Relaxed surfaces of NaNbN2 (R-3m)

Miller indices refer to the conventional cell with roughly a = 3.1 Å, c = 17.0 Å. A slab's termination, or an adsorbate's site, needn't be the most stable one. Unless it was free, the lattice is the bulk crystal's, which may come from another functional.

A (10-14) slab (14 N, 7 Na and 7 Nb atoms), relaxed in r2SCAN with the first 12 atoms held:
28
Lattice="3.1261 0 0 0 6.6858 0 0 0 28.8349" pbc="T T F"
N 0 0.476 11.968
Nb 1.563 1.881 12.139
Na 1.563 5.224 12.139
N 0 3.286 12.31
N 1.563 1.938 14.246
Na 0 0 14.417
Nb 0 3.343 14.417
N 1.563 4.748 14.589
N 0 3.4 16.525
Na 1.563 1.462 16.696
Nb 1.563 4.805 16.696
N 0 6.209 16.867
Na 1.563 2.276 7.335
N 0 4.284 7.431
N 0 0.357 7.774
Nb 1.563 5.468 7.763
Nb 0 0.545 9.739
N 1.563 5.642 9.675
Na 0 3.756 9.895
N 1.563 1.832 9.98
Na 0 2.93 18.94
N 1.563 4.854 18.854
Nb 0 6.141 19.096
N 1.563 1.044 19.16
Nb 1.563 1.218 21.072
N 0 6.329 21.061
N 0 2.402 21.404
Na 1.563 4.409 21.5

A (10-17) slab (28 N, 14 Na and 14 Nb atoms), relaxed in r2SCAN with the first 22 atoms held:
56
Lattice="6.2523 0 0 -1.5631 8.4602 0 0 0 27.426" pbc="T T F"
N 1.563 2.223 11.699
N 4.689 2.223 11.699
Nb 0 0.824 11.912
Nb 3.126 0.824 11.912
N 0 7.885 12.126
N 3.126 7.885 12.126
Na 1.563 6.064 12.813
Na 4.689 6.064 12.813
N 0 4.244 13.499
N 3.126 4.244 13.499
Nb 1.563 2.845 13.713
Nb 4.689 2.845 13.713
N 0 1.446 13.927
N 3.126 1.446 13.927
Na 0 8.086 14.613
Na 3.126 8.086 14.613
N 1.563 6.266 15.3
N 4.689 6.266 15.3
Nb 0 4.867 15.514
Nb 3.126 4.867 15.514
N 1.563 3.468 15.727
N 4.689 3.468 15.727
Na 4.686 8.019 7.23
N -0.023 6.578 8.147
N 3.144 6.575 8.145
N 0.012 3.852 8.572
N 3.117 3.859 8.592
Nb 1.571 5.116 8.553
Nb 4.695 5.084 8.595
Na 4.665 2.04 9.159
Na 1.586 2.052 9.158
N 0 0.205 9.795
N 3.128 0.203 9.859
Nb 0.005 7.353 9.951
Nb 3.11 7.354 9.954
N 1.569 5.818 10.337
N 4.698 5.799 10.369
Na 0.01 4.028 11.092
Na 3.123 4.036 11.098
Na -0.01 1.662 16.333
Na 3.129 1.655 16.328
N 3.121 8.333 17.089
N -0.009 8.352 17.057
Nb 1.579 6.796 17.472
Nb 4.684 6.797 17.475
N 0 5.485 17.631
N 3.124 5.487 17.567
Na 4.667 3.638 18.268
Na 1.587 3.65 18.267
Nb 1.557 0.607 18.831
N 3.135 1.831 18.834
Nb 4.681 0.574 18.873
N -0.012 1.838 18.854
N 1.545 7.575 19.281
N 4.713 7.572 19.279
Na 0.004 6.131 20.196
